Relaxed structures from a DFT study of a single Rh adatom at a B step (with a triangular microfacet), with Ag in every second site of its edge, of Rh(111)

They can include metastable forms and reference structures, such as a clean host or a free molecule. Learned potentials proposed many of the starting structures, and made any amorphous part.

A clean slab (Ag2Rh94, net moment 2.2 μB), relaxed in r2SCAN+rVV10 with the first 48 atoms held:
96
Lattice="10.7147 0 0 0 12.564 0 0 0 24.8" pbc="T T F"
Rh -0.001 4.569 2
Rh 2.678 4.569 2
Rh 5.357 4.569 2
Rh 8.035 4.569 2
Rh 1.339 6.853 2.404
Rh 4.017 6.853 2.404
Rh 6.696 6.853 2.404
Rh 9.374 6.853 2.404
Rh -0.001 9.137 2.808
Rh 2.678 9.137 2.808
Rh 5.357 9.137 2.808
Rh 8.035 9.137 2.808
Rh 1.339 11.422 3.212
Rh 4.017 11.422 3.212
Rh 6.696 11.422 3.212
Rh 9.374 11.422 3.212
Rh -0.001 1.142 3.615
Rh 2.678 1.142 3.615
Rh 5.357 1.142 3.615
Rh 8.035 1.142 3.615
Rh 1.339 3.427 4.019
Rh 4.017 3.427 4.019
Rh 6.696 3.427 4.019
Rh 9.374 3.427 4.019
Rh -0.001 5.711 4.423
Rh 2.678 5.711 4.423
Rh 5.357 5.711 4.423
Rh 8.035 5.711 4.423
Rh 1.339 7.995 4.827
Rh 4.017 7.995 4.827
Rh 6.696 7.995 4.827
Rh 9.374 7.995 4.827
Rh -0.001 10.28 5.231
Rh 2.678 10.28 5.231
Rh 5.357 10.28 5.231
Rh 8.035 10.28 5.231
Rh 1.339 0 5.634
Rh 4.017 0 5.634
Rh 6.696 0 5.634
Rh 9.374 0 5.634
Rh -0.001 2.284 6.038
Rh 2.678 2.284 6.038
Rh 5.357 2.284 6.038
Rh 8.035 2.284 6.038
Rh 1.339 4.569 6.442
Rh 4.017 4.569 6.442
Rh 6.696 4.569 6.442
Rh 9.374 4.569 6.442
Rh 2.679 6.844 6.817
Rh 5.356 6.844 6.817
Rh 8.036 6.844 6.817
Rh 10.713 6.844 6.817
Rh 1.339 9.124 7.23
Rh 4.017 9.121 7.238
Rh 6.696 9.124 7.23
Rh 9.374 9.121 7.238
Rh 2.679 11.41 7.625
Rh 5.355 11.41 7.625
Rh 8.037 11.41 7.625
Rh 10.712 11.41 7.625
Rh 1.339 1.118 8.036
Rh 4.017 1.126 8.042
Rh 6.696 1.118 8.036
Rh 9.374 1.126 8.042
Rh 2.68 3.404 8.424
Rh 5.355 3.404 8.424
Rh 8.037 3.404 8.424
Rh 10.712 3.404 8.424
Rh 1.339 5.714 8.829
Rh 4.017 5.711 8.838
Rh 6.696 5.714 8.829
Rh 9.374 5.711 8.838
Rh 0.009 8.025 9.266
Rh 2.668 8.025 9.266
Rh 5.366 8.025 9.266
Rh 8.025 8.025 9.266
Rh 1.339 10.304 9.636
Rh 4.017 10.275 9.623
Rh 6.696 10.304 9.636
Rh 9.374 10.275 9.623
Rh 2.678 12.559 10.026
Rh 5.356 12.559 10.026
Rh 8.036 12.559 10.026
Rh 10.713 12.559 10.026
Rh 1.339 2.277 10.42
Rh 4.017 2.278 10.421
Rh 6.696 2.277 10.42
Rh 9.374 2.278 10.421
Rh 0.011 4.515 10.806
Rh 2.666 4.515 10.806
Rh 5.368 4.515 10.806
Rh 8.024 4.515 10.806
Rh 1.339 6.764 11.149
Rh 6.696 6.764 11.149
Ag 4.017 6.907 11.433
Ag 9.374 6.907 11.433

A clean slab (Ag2Rh94), relaxed in PBEsol with the first 48 atoms held:
96
Lattice="10.692 0 0 0 12.5375 0 0 0 24.7477" pbc="T T F"
Rh -0.001 4.559 1.996
Rh 2.672 4.559 1.996
Rh 5.345 4.559 1.996
Rh 8.018 4.559 1.996
Rh 1.336 6.839 2.399
Rh 4.009 6.839 2.399
Rh 6.682 6.839 2.399
Rh 9.355 6.839 2.399
Rh -0.001 9.118 2.802
Rh 2.672 9.118 2.802
Rh 5.345 9.118 2.802
Rh 8.018 9.118 2.802
Rh 1.336 11.398 3.205
Rh 4.009 11.398 3.205
Rh 6.682 11.398 3.205
Rh 9.355 11.398 3.205
Rh -0.001 1.14 3.608
Rh 2.672 1.14 3.608
Rh 5.345 1.14 3.608
Rh 8.018 1.14 3.608
Rh 1.336 3.419 4.011
Rh 4.009 3.419 4.011
Rh 6.682 3.419 4.011
Rh 9.355 3.419 4.011
Rh -0.001 5.699 4.414
Rh 2.672 5.699 4.414
Rh 5.345 5.699 4.414
Rh 8.018 5.699 4.414
Rh 1.336 7.978 4.817
Rh 4.009 7.978 4.817
Rh 6.682 7.978 4.817
Rh 9.355 7.978 4.817
Rh -0.001 10.258 5.22
Rh 2.672 10.258 5.22
Rh 5.345 10.258 5.22
Rh 8.018 10.258 5.22
Rh 1.336 0 5.622
Rh 4.009 0 5.622
Rh 6.682 0 5.622
Rh 9.355 0 5.622
Rh -0.001 2.28 6.026
Rh 2.672 2.28 6.026
Rh 5.345 2.28 6.026
Rh 8.018 2.28 6.026
Rh 1.336 4.559 6.429
Rh 4.009 4.559 6.429
Rh 6.682 4.559 6.429
Rh 9.355 4.559 6.429
Rh 2.674 6.83 6.801
Rh 5.344 6.83 6.801
Rh 8.02 6.83 6.801
Rh 10.69 6.83 6.801
Rh 1.336 9.105 7.211
Rh 4.009 9.103 7.219
Rh 6.682 9.105 7.211
Rh 9.355 9.103 7.219
Rh 2.674 11.39 7.604
Rh 5.343 11.39 7.604
Rh 8.02 11.39 7.604
Rh 10.689 11.39 7.604
Rh 1.336 1.117 8.015
Rh 4.009 1.126 8.023
Rh 6.682 1.117 8.015
Rh 9.355 1.126 8.023
Rh 2.674 3.395 8.402
Rh 5.343 3.395 8.402
Rh 8.02 3.395 8.402
Rh 10.689 3.395 8.402
Rh 1.336 5.702 8.81
Rh 4.009 5.699 8.815
Rh 6.682 5.702 8.81
Rh 9.355 5.699 8.815
Rh 0.009 8.009 9.242
Rh 2.663 8.009 9.242
Rh 5.355 8.009 9.242
Rh 8.008 8.009 9.242
Rh 1.336 10.284 9.602
Rh 4.009 10.258 9.592
Rh 6.682 10.284 9.602
Rh 9.355 10.258 9.592
Rh -0.001 12.536 9.997
Rh 2.672 12.536 9.997
Rh 5.345 12.536 9.997
Rh 8.018 12.536 9.997
Rh 1.336 2.27 10.387
Rh 4.009 2.283 10.393
Rh 6.682 2.27 10.387
Rh 9.355 2.283 10.393
Rh 0.015 4.503 10.774
Rh 2.657 4.503 10.774
Rh 5.361 4.503 10.774
Rh 8.003 4.503 10.774
Rh 1.336 6.743 11.116
Rh 6.682 6.743 11.116
Ag 4.009 6.87 11.38
Ag 9.355 6.87 11.38

A clean slab (Ag2Rh94), relaxed in RPBE with the first 48 atoms held:
96
Lattice="10.9002 0 0 0 12.7817 0 0 0 25.2295" pbc="T T F"
Rh -0.001 4.648 2.035
Rh 2.724 4.648 2.035
Rh 5.449 4.648 2.035
Rh 8.174 4.648 2.035
Rh 1.362 6.972 2.445
Rh 4.087 6.972 2.445
Rh 6.812 6.972 2.445
Rh 9.537 6.972 2.445
Rh -0.001 9.296 2.856
Rh 2.724 9.296 2.856
Rh 5.449 9.296 2.856
Rh 8.174 9.296 2.856
Rh 1.362 11.62 3.267
Rh 4.087 11.62 3.267
Rh 6.812 11.62 3.267
Rh 9.537 11.62 3.267
Rh -0.001 1.162 3.678
Rh 2.724 1.162 3.678
Rh 5.449 1.162 3.678
Rh 8.174 1.162 3.678
Rh 1.362 3.486 4.089
Rh 4.087 3.486 4.089
Rh 6.812 3.486 4.089
Rh 9.537 3.486 4.089
Rh -0.001 5.81 4.5
Rh 2.724 5.81 4.5
Rh 5.449 5.81 4.5
Rh 8.174 5.81 4.5
Rh 1.362 8.134 4.91
Rh 4.087 8.134 4.91
Rh 6.812 8.134 4.91
Rh 9.537 8.134 4.91
Rh -0.001 10.458 5.321
Rh 2.724 10.458 5.321
Rh 5.449 10.458 5.321
Rh 8.174 10.458 5.321
Rh 1.362 0 5.732
Rh 4.087 0 5.732
Rh 6.812 0 5.732
Rh 9.537 0 5.732
Rh -0.001 2.324 6.143
Rh 2.724 2.324 6.143
Rh 5.449 2.324 6.143
Rh 8.174 2.324 6.143
Rh 1.362 4.648 6.554
Rh 4.087 4.648 6.554
Rh 6.812 4.648 6.554
Rh 9.537 4.648 6.554
Rh 2.726 6.96 6.929
Rh 5.448 6.96 6.929
Rh 8.176 6.96 6.929
Rh 10.898 6.96 6.929
Rh 1.362 9.281 7.346
Rh 6.812 9.281 7.346
Rh 4.087 9.278 7.356
Rh 9.537 9.278 7.356
Rh 2.726 11.612 7.746
Rh 5.447 11.612 7.746
Rh 8.176 11.612 7.746
Rh 10.898 11.612 7.746
Rh 1.362 1.138 8.168
Rh 4.087 1.148 8.176
Rh 6.812 1.138 8.168
Rh 9.537 1.148 8.176
Rh 2.727 3.462 8.562
Rh 5.447 3.462 8.562
Rh 8.177 3.462 8.562
Rh 10.897 3.462 8.562
Rh 1.362 5.817 8.981
Rh 4.087 5.814 8.99
Rh 6.812 5.817 8.981
Rh 9.537 5.814 8.99
Rh 0.009 8.164 9.418
Rh 2.715 8.164 9.418
Rh 5.459 8.164 9.418
Rh 8.165 8.164 9.418
Rh 1.362 10.484 9.784
Rh 4.087 10.457 9.773
Rh 6.812 10.484 9.784
Rh 9.537 10.457 9.773
Rh 0 12.779 10.189
Rh 2.724 12.779 10.189
Rh 5.45 12.779 10.189
Rh 8.174 12.779 10.189
Rh 1.362 2.313 10.587
Rh 4.087 2.329 10.593
Rh 6.812 2.313 10.587
Rh 9.537 2.329 10.593
Rh 0.014 4.589 10.98
Rh 2.709 4.589 10.98
Rh 5.464 4.589 10.98
Rh 8.159 4.589 10.98
Rh 1.362 6.873 11.332
Rh 6.812 6.873 11.332
Ag 4.087 7.031 11.667
Ag 9.537 7.031 11.667
